Relaxed structures from a DFT study of these cases:
- a 2-atom Au cluster on TiN(111), with a full layer of O in the places of the next N
- a single Au adatom on TiN(111), with a full layer of O in the places of the next N
- a 3-atom Au cluster on TiN(111), with a full layer of O in the places of the next N
- a 4-atom Au cluster on TiN(111), with a full layer of O in the places of the next N
- a 5-atom Au cluster on TiN(111), with a full layer of O in the places of the next N
- a 6-atom Au cluster on TiN(111), with a full layer of O in the places of the next N

They can include metastable forms and reference structures, such as a clean host or a free molecule. Learned potentials proposed many of the starting structures, and made any amorphous part.

A slab (Au4N36O24Ti48), relaxed in PBEsol with the first 48 atoms held:
112
Lattice="10.3475 0 0 -5.1737 8.9612 0 0 0 27.7" pbc="T T F"
O 1.725 0 2
O 6.898 0 2
O -0.862 1.494 2
O 4.311 1.494 2
O 1.725 2.987 2
O 6.898 2.987 2
O -0.862 4.481 2
O 4.311 4.481 2
O -3.449 5.974 2
O 1.725 5.974 2
O -0.862 7.468 2
O 4.311 7.468 2
Ti 3.449 0 2.95
Ti 8.623 0 2.95
Ti 0.862 1.494 2.95
Ti 6.036 1.494 2.95
Ti -1.725 2.987 2.95
Ti 3.449 2.987 2.95
Ti 0.862 4.481 2.95
Ti 6.036 4.481 2.95
Ti -1.725 5.974 2.95
Ti 3.449 5.974 2.95
Ti -4.312 7.468 2.95
Ti 0.862 7.468 2.95
N 0 0 4.17
N 5.174 0 4.17
N 2.587 1.494 4.17
N 7.761 1.494 4.17
N 0 2.987 4.17
N 5.174 2.987 4.17
N -2.587 4.481 4.17
N 2.587 4.481 4.17
N 0 5.974 4.17
N 5.174 5.974 4.17
N -2.587 7.468 4.17
N 2.587 7.468 4.17
Ti 1.725 0 5.389
Ti 6.898 0 5.389
Ti -0.862 1.494 5.389
Ti 4.311 1.494 5.389
Ti 1.725 2.987 5.389
Ti 6.898 2.987 5.389
Ti -0.862 4.481 5.389
Ti 4.311 4.481 5.389
Ti -3.449 5.974 5.389
Ti 1.725 5.974 5.389
Ti -0.862 7.468 5.389
Ti 4.311 7.468 5.389
N 3.445 0.001 6.598
N 0.861 1.49 6.598
N 6.036 1.495 6.588
N -1.719 2.986 6.585
N 3.45 2.991 6.583
N 0.862 4.481 6.588
N 6.038 4.483 6.596
N -1.726 5.977 6.597
N 3.451 5.974 6.596
N -4.311 7.467 6.595
N 0.857 7.47 6.584
N 3.452 8.959 6.598
Ti 2.594 1.512 7.783
Ti 7.767 1.503 7.781
Ti -0.003 2.99 7.798
Ti 5.163 2.988 7.789
Ti -2.574 4.47 7.777
Ti 2.589 4.472 7.793
Ti 0.008 5.981 7.791
Ti 5.182 5.988 7.808
Ti -2.604 7.469 7.806
Ti 2.57 7.465 7.774
Ti -5.164 8.943 7.808
Ti 0.003 8.958 7.79
N 4.318 1.498 9.01
N 9.481 1.499 9.015
N 1.729 2.988 9.019
N 6.905 2.984 9.013
N -0.867 4.472 9.013
N 4.307 4.475 9.008
N 1.716 5.979 9.014
N -0.854 7.469 9.012
N 4.335 7.471 9.047
N 1.722 8.96 9.013
N -3.459 6 9.054
N -3.461 8.937 9.055
Ti 3.465 0.037 10.199
Ti 8.597 -0.001 10.209
Ti 0.881 1.516 10.212
Ti 3.458 2.97 10.239
Ti 0.842 4.474 10.219
Ti 6.046 4.458 10.204
Ti -1.705 5.944 10.199
Ti 3.428 5.99 10.175
Ti 6.031 1.5 10.252
Ti -1.721 2.983 10.288
Ti 0.854 7.463 10.29
Ti 6.034 7.463 10.608
O 5.189 -0.001 11.177
O 10.32 0.037 11.192
O 2.587 1.495 11.179
O 7.758 1.501 11.176
O -0.01 2.988 11.183
O 5.176 2.983 11.176
O 2.581 4.47 11.247
O 7.761 4.476 11.172
O 5.134 5.914 11.161
O 0.01 5.984 11.182
O -2.498 7.482 11.221
O 2.574 7.475 11.169
Au -3.717 7.301 13.211
Au 2.781 4.93 13.275
Au 4.647 6.447 14.483
Au 2.678 5.353 15.776

A slab (Au5N36O24Ti48), relaxed in r2SCAN+rVV10 with the first 48 atoms held:
113
Lattice="10.3475 0 0 -5.1737 8.9612 0 0 0 27.7" pbc="T T F"
O 1.725 0 2
O 6.898 0 2
O -0.862 1.494 2
O 4.311 1.494 2
O 1.725 2.987 2
O 6.898 2.987 2
O -0.862 4.481 2
O 4.311 4.481 2
O -3.449 5.974 2
O 1.725 5.974 2
O -0.862 7.468 2
O 4.311 7.468 2
Ti 3.449 0 2.95
Ti 8.623 0 2.95
Ti 0.862 1.494 2.95
Ti 6.036 1.494 2.95
Ti -1.725 2.987 2.95
Ti 3.449 2.987 2.95
Ti 0.862 4.481 2.95
Ti 6.036 4.481 2.95
Ti -1.725 5.974 2.95
Ti 3.449 5.974 2.95
Ti -4.312 7.468 2.95
Ti 0.862 7.468 2.95
N 0 0 4.17
N 5.174 0 4.17
N 2.587 1.494 4.17
N 7.761 1.494 4.17
N 0 2.987 4.17
N 5.174 2.987 4.17
N -2.587 4.481 4.17
N 2.587 4.481 4.17
N 0 5.974 4.17
N 5.174 5.974 4.17
N -2.587 7.468 4.17
N 2.587 7.468 4.17
Ti 1.725 0 5.389
Ti 6.898 0 5.389
Ti -0.862 1.494 5.389
Ti 4.311 1.494 5.389
Ti 1.725 2.987 5.389
Ti 6.898 2.987 5.389
Ti -0.862 4.481 5.389
Ti 4.311 4.481 5.389
Ti -3.449 5.974 5.389
Ti 1.725 5.974 5.389
Ti -0.862 7.468 5.389
Ti 4.311 7.468 5.389
N 3.451 -0.001 6.608
N 8.624 0 6.607
N 0.867 1.493 6.607
N 6.04 1.493 6.608
N -1.724 2.987 6.607
N 3.451 2.987 6.609
N 0.86 4.482 6.608
N 6.032 4.481 6.609
N -1.727 5.974 6.609
N 3.446 5.974 6.609
N 0.859 7.467 6.609
N 6.034 7.466 6.608
Ti 0.002 0.004 7.822
Ti 5.175 0.005 7.829
Ti 2.594 1.492 7.821
Ti 7.768 1.492 7.822
Ti 0.001 2.982 7.82
Ti 5.175 2.98 7.827
Ti 2.584 4.476 7.813
Ti 7.758 4.474 7.812
Ti -0.007 5.973 7.823
Ti 5.167 5.973 7.823
Ti -2.59 7.47 7.814
Ti 2.584 7.472 7.814
N 4.306 1.494 9.057
N 9.479 1.494 9.051
N 1.723 2.992 9.058
N 6.895 2.991 9.06
N -0.859 4.488 9.057
N 4.314 4.486 9.06
N -3.446 5.973 9.063
N 1.727 5.974 9.063
N -0.859 7.461 9.06
N 4.315 7.46 9.058
N -3.451 8.956 9.059
N 1.721 8.957 9.06
Ti 3.459 8.939 10.25
Ti 0.828 1.494 10.251
Ti 6.006 1.494 10.267
Ti -1.714 3.01 10.251
Ti 3.466 3.004 10.26
Ti 0.866 4.473 10.32
Ti 6.041 4.475 10.317
Ti -1.726 5.979 10.312
Ti 3.448 5.973 10.311
Ti -4.31 7.479 10.318
Ti 0.866 7.477 10.315
Ti -1.709 8.946 10.26
O 0.004 2.991 11.234
O 5.178 2.99 11.24
O 2.581 4.482 11.236
O 7.758 4.483 11.235
O 0 5.972 11.231
O 5.174 5.974 11.232
O -2.593 7.465 11.237
O 2.584 7.464 11.235
O -5.17 8.958 11.235
O 0.004 8.958 11.241
O 2.586 1.494 11.287
O 7.767 1.494 11.287
Au 2.207 1.513 13.342
Au 8.071 1.484 13.351
Au -0.031 1.501 14.803
Au 2.335 1.543 15.881
Au 7.949 1.462 15.887

A slab (Au5N36O24Ti48), relaxed in r2SCAN+rVV10 with the first 48 atoms held:
113
Lattice="10.3475 0 0 -5.1737 8.9612 0 0 0 27.7" pbc="T T F"
O 1.725 0 2
O 6.898 0 2
O -0.862 1.494 2
O 4.311 1.494 2
O 1.725 2.987 2
O 6.898 2.987 2
O -0.862 4.481 2
O 4.311 4.481 2
O -3.449 5.974 2
O 1.725 5.974 2
O -0.862 7.468 2
O 4.311 7.468 2
Ti 3.449 0 2.95
Ti 8.623 0 2.95
Ti 0.862 1.494 2.95
Ti 6.036 1.494 2.95
Ti -1.725 2.987 2.95
Ti 3.449 2.987 2.95
Ti 0.862 4.481 2.95
Ti 6.036 4.481 2.95
Ti -1.725 5.974 2.95
Ti 3.449 5.974 2.95
Ti -4.312 7.468 2.95
Ti 0.862 7.468 2.95
N 0 0 4.17
N 5.174 0 4.17
N 2.587 1.494 4.17
N 7.761 1.494 4.17
N 0 2.987 4.17
N 5.174 2.987 4.17
N -2.587 4.481 4.17
N 2.587 4.481 4.17
N 0 5.974 4.17
N 5.174 5.974 4.17
N -2.587 7.468 4.17
N 2.587 7.468 4.17
Ti 1.725 0 5.389
Ti 6.898 0 5.389
Ti -0.862 1.494 5.389
Ti 4.311 1.494 5.389
Ti 1.725 2.987 5.389
Ti 6.898 2.987 5.389
Ti -0.862 4.481 5.389
Ti 4.311 4.481 5.389
Ti -3.449 5.974 5.389
Ti 1.725 5.974 5.389
Ti -0.862 7.468 5.389
Ti 4.311 7.468 5.389
N 8.626 0.002 6.61
N 0.866 1.494 6.609
N 6.036 1.494 6.606
N -1.722 2.985 6.61
N 3.448 2.99 6.608
N 0.863 4.482 6.609
N 6.035 4.478 6.608
N -1.726 5.97 6.608
N 3.447 5.978 6.608
N -4.311 7.466 6.609
N 0.861 7.47 6.608
N -1.726 8.959 6.608
Ti 0.008 0 7.815
Ti 5.174 0.006 7.821
Ti 2.595 1.493 7.825
Ti 7.754 1.493 7.823
Ti 0.008 2.986 7.815
Ti 5.174 2.98 7.82
Ti 2.59 4.486 7.825
Ti 7.757 4.473 7.82
Ti -0.003 5.979 7.815
Ti 5.171 5.968 7.814
Ti -2.584 7.462 7.825
Ti 2.583 7.474 7.821
N 1.714 0.001 9.059
N -0.863 1.494 9.062
N 4.311 1.494 9.056
N 1.714 2.986 9.059
N 6.906 2.993 9.054
N -0.862 4.482 9.063
N 4.311 4.485 9.059
N -3.445 5.982 9.058
N 1.729 5.967 9.059
N -0.863 7.464 9.059
N 4.312 7.466 9.063
N 1.733 8.956 9.055
Ti 6.054 1.494 10.223
Ti 3.426 0.007 10.254
Ti 8.614 0.003 10.312
Ti 0.867 1.495 10.315
Ti 3.426 2.981 10.253
Ti 8.614 2.988 10.312
Ti 0.865 4.48 10.31
Ti 6.046 4.503 10.253
Ti -1.722 5.979 10.319
Ti 3.451 5.971 10.32
Ti 0.872 7.447 10.252
Ti -4.31 7.47 10.31
O 10.346 0 11.234
O 2.587 1.494 11.237
O 7.765 1.494 11.237
O -0.002 2.987 11.234
O -2.583 4.479 11.235
O 2.589 4.487 11.236
O -0.004 5.972 11.237
O 5.17 5.976 11.237
O -2.585 7.462 11.236
O 2.592 7.47 11.235
O 5.175 0.001 11.286
O 5.175 2.987 11.286
Au 5.129 3.097 13.366
Au -0.03 8.848 13.365
Au 5.094 1.492 15.525
Au 5.062 4.057 15.745
Au -0.056 7.888 15.745

A slab (Au5N36O24Ti48), relaxed in RPBE with the first 48 atoms held:
113
Lattice="10.3475 0 0 -5.1737 8.9612 0 0 0 27.7" pbc="T T F"
O 1.725 0 2
O 6.898 0 2
O -0.862 1.494 2
O 4.311 1.494 2
O 1.725 2.987 2
O 6.898 2.987 2
O -0.862 4.481 2
O 4.311 4.481 2
O -3.449 5.974 2
O 1.725 5.974 2
O -0.862 7.468 2
O 4.311 7.468 2
Ti 3.449 0 2.95
Ti 8.623 0 2.95
Ti 0.862 1.494 2.95
Ti 6.036 1.494 2.95
Ti -1.725 2.987 2.95
Ti 3.449 2.987 2.95
Ti 0.862 4.481 2.95
Ti 6.036 4.481 2.95
Ti -1.725 5.974 2.95
Ti 3.449 5.974 2.95
Ti -4.312 7.468 2.95
Ti 0.862 7.468 2.95
N 0 0 4.17
N 5.174 0 4.17
N 2.587 1.494 4.17
N 7.761 1.494 4.17
N 0 2.987 4.17
N 5.174 2.987 4.17
N -2.587 4.481 4.17
N 2.587 4.481 4.17
N 0 5.974 4.17
N 5.174 5.974 4.17
N -2.587 7.468 4.17
N 2.587 7.468 4.17
Ti 1.725 0 5.389
Ti 6.898 0 5.389
Ti -0.862 1.494 5.389
Ti 4.311 1.494 5.389
Ti 1.725 2.987 5.389
Ti 6.898 2.987 5.389
Ti -0.862 4.481 5.389
Ti 4.311 4.481 5.389
Ti -3.449 5.974 5.389
Ti 1.725 5.974 5.389
Ti -0.862 7.468 5.389
Ti 4.311 7.468 5.389
N 8.625 0.003 6.642
N 0.868 1.494 6.641
N 6.035 1.494 6.639
N -1.723 2.985 6.642
N 3.449 2.989 6.641
N 0.864 4.483 6.641
N 6.034 4.477 6.641
N -1.727 5.971 6.64
N 3.447 5.978 6.64
N -4.31 7.465 6.641
N 0.861 7.472 6.641
N -1.724 8.959 6.641
Ti 0.007 0.001 7.866
Ti 5.174 0.008 7.879
Ti 2.598 1.494 7.882
Ti 7.752 1.494 7.881
Ti 0.006 2.986 7.866
Ti 5.174 2.979 7.879
Ti 2.592 4.484 7.879
Ti 7.757 4.475 7.873
Ti -0.003 5.981 7.869
Ti 5.171 5.968 7.869
Ti -2.581 7.464 7.879
Ti 2.583 7.473 7.873
N 1.716 0.001 9.131
N -0.862 1.494 9.133
N 4.313 1.494 9.136
N 1.716 2.987 9.132
N 6.905 2.99 9.131
N -0.862 4.481 9.133
N 4.31 4.484 9.133
N -3.446 5.98 9.13
N 1.728 5.968 9.13
N -0.863 7.464 9.133
N 4.312 7.468 9.133
N 1.731 8.958 9.131
Ti 3.435 0.006 10.35
Ti 6.044 1.494 10.334
Ti 3.435 2.981 10.349
Ti 6.041 4.494 10.346
Ti 0.868 7.455 10.345
Ti 8.613 0.002 10.401
Ti 0.87 1.494 10.405
Ti 8.613 2.986 10.401
Ti 0.865 4.481 10.4
Ti -1.723 5.977 10.408
Ti 3.45 5.972 10.408
Ti -4.309 7.469 10.4
O -0.001 0 11.356
O 2.583 1.494 11.359
O 7.771 1.494 11.36
O 0 2.987 11.356
O 5.175 2.995 11.447
O -2.58 4.48 11.357
O 2.585 4.489 11.358
O -0.004 5.969 11.357
O 5.17 5.98 11.357
O -2.589 7.459 11.358
O 2.594 7.469 11.357
O 0.001 8.953 11.447
Au 5.149 3.132 13.608
Au -0.02 8.814 13.608
Au 5.132 1.492 15.816
Au 5.121 4.113 16.041
Au -0.042 7.832 16.04

A slab (Au5N36O24Ti48), relaxed in PBEsol with the first 48 atoms held:
113
Lattice="10.3475 0 0 -5.1737 8.9612 0 0 0 27.7" pbc="T T F"
O 1.725 0 2
O 6.898 0 2
O -0.862 1.494 2
O 4.311 1.494 2
O 1.725 2.987 2
O 6.898 2.987 2
O -0.862 4.481 2
O 4.311 4.481 2
O -3.449 5.974 2
O 1.725 5.974 2
O -0.862 7.468 2
O 4.311 7.468 2
Ti 3.449 0 2.95
Ti 8.623 0 2.95
Ti 0.862 1.494 2.95
Ti 6.036 1.494 2.95
Ti -1.725 2.987 2.95
Ti 3.449 2.987 2.95
Ti 0.862 4.481 2.95
Ti 6.036 4.481 2.95
Ti -1.725 5.974 2.95
Ti 3.449 5.974 2.95
Ti -4.312 7.468 2.95
Ti 0.862 7.468 2.95
N 0 0 4.17
N 5.174 0 4.17
N 2.587 1.494 4.17
N 7.761 1.494 4.17
N 0 2.987 4.17
N 5.174 2.987 4.17
N -2.587 4.481 4.17
N 2.587 4.481 4.17
N 0 5.974 4.17
N 5.174 5.974 4.17
N -2.587 7.468 4.17
N 2.587 7.468 4.17
Ti 1.725 0 5.389
Ti 6.898 0 5.389
Ti -0.862 1.494 5.389
Ti 4.311 1.494 5.389
Ti 1.725 2.987 5.389
Ti 6.898 2.987 5.389
Ti -0.862 4.481 5.389
Ti 4.311 4.481 5.389
Ti -3.449 5.974 5.389
Ti 1.725 5.974 5.389
Ti -0.862 7.468 5.389
Ti 4.311 7.468 5.389
N 8.625 0.002 6.595
N 0.866 1.494 6.594
N 6.035 1.494 6.593
N -1.723 2.985 6.595
N 3.449 2.989 6.594
N 0.864 4.483 6.595
N 6.035 4.478 6.594
N -1.727 5.971 6.594
N 3.447 5.978 6.594
N -4.31 7.465 6.595
N 0.861 7.471 6.594
N -1.725 8.959 6.594
Ti 0.006 0 7.791
Ti 5.174 0.006 7.802
Ti 2.596 1.494 7.801
Ti 7.754 1.494 7.8
Ti 0.006 2.987 7.791
Ti 5.174 2.982 7.802
Ti 2.591 4.485 7.801
Ti 7.757 4.474 7.798
Ti -0.003 5.98 7.792
Ti 5.171 5.969 7.792
Ti -2.583 7.464 7.801
Ti 2.583 7.474 7.798
N 1.716 0.001 9.024
N -0.862 1.494 9.025
N 4.311 1.494 9.025
N 1.716 2.987 9.024
N 6.905 2.993 9.022
N -0.861 4.482 9.026
N 4.311 4.484 9.026
N -3.446 5.98 9.024
N 1.727 5.968 9.024
N -0.863 7.464 9.026
N 4.312 7.467 9.026
N 1.732 8.956 9.022
Ti 3.426 0.007 10.213
Ti 6.056 1.494 10.183
Ti 3.426 2.981 10.213
Ti 6.046 4.501 10.217
Ti 0.872 7.448 10.217
Ti 8.614 0.001 10.263
Ti 0.866 1.494 10.267
Ti 8.614 2.987 10.262
Ti 0.863 4.48 10.263
Ti -1.723 5.979 10.268
Ti 3.451 5.97 10.268
Ti -4.311 7.469 10.263
O 10.346 0 11.187
O 2.583 1.494 11.192
O 7.769 1.494 11.19
O -0.001 2.987 11.187
O -2.581 4.479 11.189
O 2.586 4.487 11.19
O -0.004 5.97 11.191
O 5.17 5.978 11.191
O -2.587 7.462 11.19
O 2.593 7.469 11.189
O 5.175 0.002 11.259
O 5.175 2.986 11.259
Au 5.121 3.003 13.331
Au -0.049 8.946 13.331
Au 5.067 1.494 15.554
Au 5.056 4.049 15.681
Au -0.1 7.9 15.681

A slab (Au6N36O24Ti48), relaxed in r2SCAN+rVV10 with the first 48 atoms held:
114
Lattice="10.3475 0 0 -5.1737 8.9612 0 0 0 27.7" pbc="T T F"
O 1.725 0 2
O 6.898 0 2
O -0.862 1.494 2
O 4.311 1.494 2
O 1.725 2.987 2
O 6.898 2.987 2
O -0.862 4.481 2
O 4.311 4.481 2
O -3.449 5.974 2
O 1.725 5.974 2
O -0.862 7.468 2
O 4.311 7.468 2
Ti 3.449 0 2.95
Ti 8.623 0 2.95
Ti 0.862 1.494 2.95
Ti 6.036 1.494 2.95
Ti -1.725 2.987 2.95
Ti 3.449 2.987 2.95
Ti 0.862 4.481 2.95
Ti 6.036 4.481 2.95
Ti -1.725 5.974 2.95
Ti 3.449 5.974 2.95
Ti -4.312 7.468 2.95
Ti 0.862 7.468 2.95
N 0 0 4.17
N 5.174 0 4.17
N 2.587 1.494 4.17
N 7.761 1.494 4.17
N 0 2.987 4.17
N 5.174 2.987 4.17
N -2.587 4.481 4.17
N 2.587 4.481 4.17
N 0 5.974 4.17
N 5.174 5.974 4.17
N -2.587 7.468 4.17
N 2.587 7.468 4.17
Ti 1.725 0 5.389
Ti 6.898 0 5.389
Ti -0.862 1.494 5.389
Ti 4.311 1.494 5.389
Ti 1.725 2.987 5.389
Ti 6.898 2.987 5.389
Ti -0.862 4.481 5.389
Ti 4.311 4.481 5.389
Ti -3.449 5.974 5.389
Ti 1.725 5.974 5.389
Ti -0.862 7.468 5.389
Ti 4.311 7.468 5.389
N 3.451 0.003 6.607
N 0.863 1.493 6.607
N 6.037 1.494 6.607
N -1.723 2.984 6.607
N 3.449 2.988 6.607
N 0.861 4.479 6.607
N 6.035 4.48 6.608
N -1.724 5.974 6.607
N 3.446 5.974 6.607
N -4.312 7.468 6.607
N 0.861 7.468 6.607
N 3.448 8.959 6.607
Ti 5.175 0 7.816
Ti 10.345 0.002 7.815
Ti 2.586 1.495 7.816
Ti 7.76 1.49 7.817
Ti 0 2.983 7.818
Ti 5.172 2.983 7.815
Ti -2.585 4.475 7.806
Ti 2.584 4.479 7.817
Ti 0.003 5.973 7.816
Ti 5.168 5.974 7.805
Ti -2.585 7.47 7.803
Ti 2.584 7.466 7.817
N -3.449 5.976 9.044
N 1.724 0 9.055
N 6.898 -0.001 9.06
N -0.863 1.494 9.061
N 4.311 1.493 9.059
N 1.724 2.986 9.06
N 6.898 2.986 9.057
N -0.862 4.481 9.056
N 4.311 4.481 9.056
N 1.725 5.974 9.061
N -0.862 7.468 9.055
N 4.311 7.468 9.056
Ti 3.456 0.01 10.291
Ti 8.621 0.003 10.294
Ti 0.863 1.5 10.299
Ti 6.036 1.489 10.297
Ti -1.72 2.983 10.294
Ti 3.444 2.985 10.297
Ti 0.866 4.481 10.295
Ti 6.031 4.473 10.299
Ti -1.712 5.979 10.301
Ti 3.441 5.975 10.295
Ti -4.314 7.48 10.302
Ti 0.87 7.471 10.298
O 2.587 1.49 11.235
O 7.759 1.49 11.24
O 0 2.986 11.237
O 5.175 2.989 11.229
O -2.593 4.496 11.191
O 2.586 4.479 11.238
O -0.005 5.974 11.231
O 5.188 5.976 11.192
O -2.591 7.463 11.199
O 2.587 7.466 11.238
O -5.171 8.957 11.231
O -0.003 8.96 11.236
Au 8.248 3.054 13.866
Au 3.802 5.747 13.925
Au 5.976 4.319 13.989
Au -1.955 5.641 14.085
Au 6.031 7.072 14.093
Au -1.993 8.238 14.099

A slab (Au6N36O24Ti48), relaxed in r2SCAN+rVV10 with the first 48 atoms held:
114
Lattice="10.3475 0 0 -5.1737 8.9612 0 0 0 27.7" pbc="T T F"
O 1.725 0 2
O 6.898 0 2
O -0.862 1.494 2
O 4.311 1.494 2
O 1.725 2.987 2
O 6.898 2.987 2
O -0.862 4.481 2
O 4.311 4.481 2
O -3.449 5.974 2
O 1.725 5.974 2
O -0.862 7.468 2
O 4.311 7.468 2
Ti 3.449 0 2.95
Ti 8.623 0 2.95
Ti 0.862 1.494 2.95
Ti 6.036 1.494 2.95
Ti -1.725 2.987 2.95
Ti 3.449 2.987 2.95
Ti 0.862 4.481 2.95
Ti 6.036 4.481 2.95
Ti -1.725 5.974 2.95
Ti 3.449 5.974 2.95
Ti -4.312 7.468 2.95
Ti 0.862 7.468 2.95
N 0 0 4.17
N 5.174 0 4.17
N 2.587 1.494 4.17
N 7.761 1.494 4.17
N 0 2.987 4.17
N 5.174 2.987 4.17
N -2.587 4.481 4.17
N 2.587 4.481 4.17
N 0 5.974 4.17
N 5.174 5.974 4.17
N -2.587 7.468 4.17
N 2.587 7.468 4.17
Ti 1.725 0 5.389
Ti 6.898 0 5.389
Ti -0.862 1.494 5.389
Ti 4.311 1.494 5.389
Ti 1.725 2.987 5.389
Ti 6.898 2.987 5.389
Ti -0.862 4.481 5.389
Ti 4.311 4.481 5.389
Ti -3.449 5.974 5.389
Ti 1.725 5.974 5.389
Ti -0.862 7.468 5.389
Ti 4.311 7.468 5.389
N 3.45 0 6.607
N 8.621 0.001 6.607
N 0.864 1.494 6.607
N 6.036 1.493 6.607
N -1.724 2.985 6.607
N 3.45 2.988 6.607
N 0.862 4.48 6.606
N 6.036 4.479 6.607
N -1.725 5.971 6.607
N 3.447 5.975 6.607
N -4.312 7.467 6.607
N 0.86 7.468 6.607
Ti 5.173 0 7.818
Ti 10.344 0.003 7.808
Ti 2.591 1.493 7.813
Ti 7.759 1.492 7.818
Ti -0.001 2.987 7.813
Ti 5.174 2.985 7.819
Ti 2.586 4.479 7.813
Ti 7.758 4.475 7.813
Ti 0 5.973 7.812
Ti 5.171 5.969 7.808
Ti -2.584 7.467 7.807
Ti 2.583 7.47 7.813
N 1.728 0.002 9.051
N 6.901 -0.001 9.06
N 4.309 1.492 9.06
N 9.484 1.493 9.058
N 1.724 2.989 9.057
N 6.898 2.99 9.06
N -0.86 4.48 9.056
N 4.313 4.48 9.058
N 1.723 5.973 9.056
N 6.898 5.97 9.051
N -0.863 7.469 9.057
N 4.308 7.47 9.051
Ti 3.456 0.008 10.307
Ti 8.617 0.005 10.307
Ti 0.864 1.503 10.293
Ti 6.037 1.495 10.283
Ti 3.453 2.99 10.293
Ti 8.623 2.986 10.293
Ti 0.863 4.482 10.306
Ti 6.038 4.476 10.307
Ti -1.718 5.972 10.294
Ti 3.443 5.973 10.293
Ti -4.31 7.47 10.284
Ti 0.861 7.472 10.293
O 2.585 1.498 11.226
O 7.761 1.496 11.243
O 0.003 2.985 11.228
O 5.172 2.985 11.244
O -2.58 4.48 11.224
O 2.587 4.484 11.228
O -0.003 5.973 11.228
O 5.169 5.988 11.2
O -2.595 7.457 11.2
O 2.582 7.463 11.225
O -5.161 8.96 11.202
O 0.001 8.959 11.244
Au 8.646 0.024 13.93
Au 5.931 4.413 13.902
Au -1.686 8.828 13.937
Au 0.899 0.036 14.091
Au -2.976 6.569 14.09
Au 4.619 6.658 14.086

A slab (Au6N36O24Ti48), relaxed in r2SCAN+rVV10 with the first 48 atoms held:
114
Lattice="10.3475 0 0 -5.1737 8.9612 0 0 0 27.7" pbc="T T F"
O 1.725 0 2
O 6.898 0 2
O -0.862 1.494 2
O 4.311 1.494 2
O 1.725 2.987 2
O 6.898 2.987 2
O -0.862 4.481 2
O 4.311 4.481 2
O -3.449 5.974 2
O 1.725 5.974 2
O -0.862 7.468 2
O 4.311 7.468 2
Ti 3.449 0 2.95
Ti 8.623 0 2.95
Ti 0.862 1.494 2.95
Ti 6.036 1.494 2.95
Ti -1.725 2.987 2.95
Ti 3.449 2.987 2.95
Ti 0.862 4.481 2.95
Ti 6.036 4.481 2.95
Ti -1.725 5.974 2.95
Ti 3.449 5.974 2.95
Ti -4.312 7.468 2.95
Ti 0.862 7.468 2.95
N 0 0 4.17
N 5.174 0 4.17
N 2.587 1.494 4.17
N 7.761 1.494 4.17
N 0 2.987 4.17
N 5.174 2.987 4.17
N -2.587 4.481 4.17
N 2.587 4.481 4.17
N 0 5.974 4.17
N 5.174 5.974 4.17
N -2.587 7.468 4.17
N 2.587 7.468 4.17
Ti 1.725 0 5.389
Ti 6.898 0 5.389
Ti -0.862 1.494 5.389
Ti 4.311 1.494 5.389
Ti 1.725 2.987 5.389
Ti 6.898 2.987 5.389
Ti -0.862 4.481 5.389
Ti 4.311 4.481 5.389
Ti -3.449 5.974 5.389
Ti 1.725 5.974 5.389
Ti -0.862 7.468 5.389
Ti 4.311 7.468 5.389
N 3.448 0.001 6.606
N 0.862 1.494 6.607
N 6.035 1.492 6.606
N 3.449 2.99 6.607
N 8.622 2.986 6.606
N 0.861 4.481 6.607
N 6.038 4.48 6.608
N -1.726 5.974 6.606
N 3.448 5.974 6.608
N -4.31 7.467 6.608
N 0.861 7.466 6.606
N 3.449 8.958 6.607
Ti 0 0 7.811
Ti 2.586 1.494 7.814
Ti 7.76 1.49 7.814
Ti -0.001 2.986 7.81
Ti 5.174 2.985 7.81
Ti -2.584 4.476 7.819
Ti 2.581 4.481 7.82
Ti -0.002 5.973 7.816
Ti 5.172 5.973 7.806
Ti -2.584 7.47 7.819
Ti 2.581 7.465 7.82
Ti -0.001 8.96 7.81
N 6.902 0.005 9.055
N 4.309 1.497 9.056
N 9.483 1.49 9.056
N 1.728 2.982 9.055
N 6.896 2.991 9.056
N -0.864 4.476 9.055
N 4.312 4.481 9.061
N 1.732 5.974 9.054
N 6.892 5.974 9.056
N -0.864 7.472 9.054
N 4.312 7.467 9.061
N -3.451 8.957 9.056
Ti 0.867 4.483 10.25
Ti 0.867 7.467 10.249
Ti 3.443 0 10.284
Ti 8.621 0.001 10.315
Ti 0.871 1.486 10.278
Ti 6.045 1.503 10.278
Ti 3.447 2.988 10.316
Ti 8.617 2.988 10.284
Ti 6.04 4.481 10.309
Ti -1.728 5.974 10.281
Ti 3.441 5.976 10.313
Ti -4.308 7.47 10.309
O 2.59 1.498 11.23
O 7.763 1.489 11.23
O 5.171 2.989 11.228
O -2.586 4.481 11.225
O 2.59 4.478 11.227
O 5.173 5.974 11.226
O -2.586 7.467 11.225
O 2.59 7.47 11.227
O 5.171 8.959 11.228
O 5.171 0.026 11.261
O -0.002 2.961 11.262
O -0.009 5.974 11.255
Au 0.002 3.364 13.545
Au 0.012 5.976 13.54
Au 0.005 8.588 13.546
Au -0.026 4.557 15.827
Au -0.019 7.393 15.828
Au -0.041 5.974 18
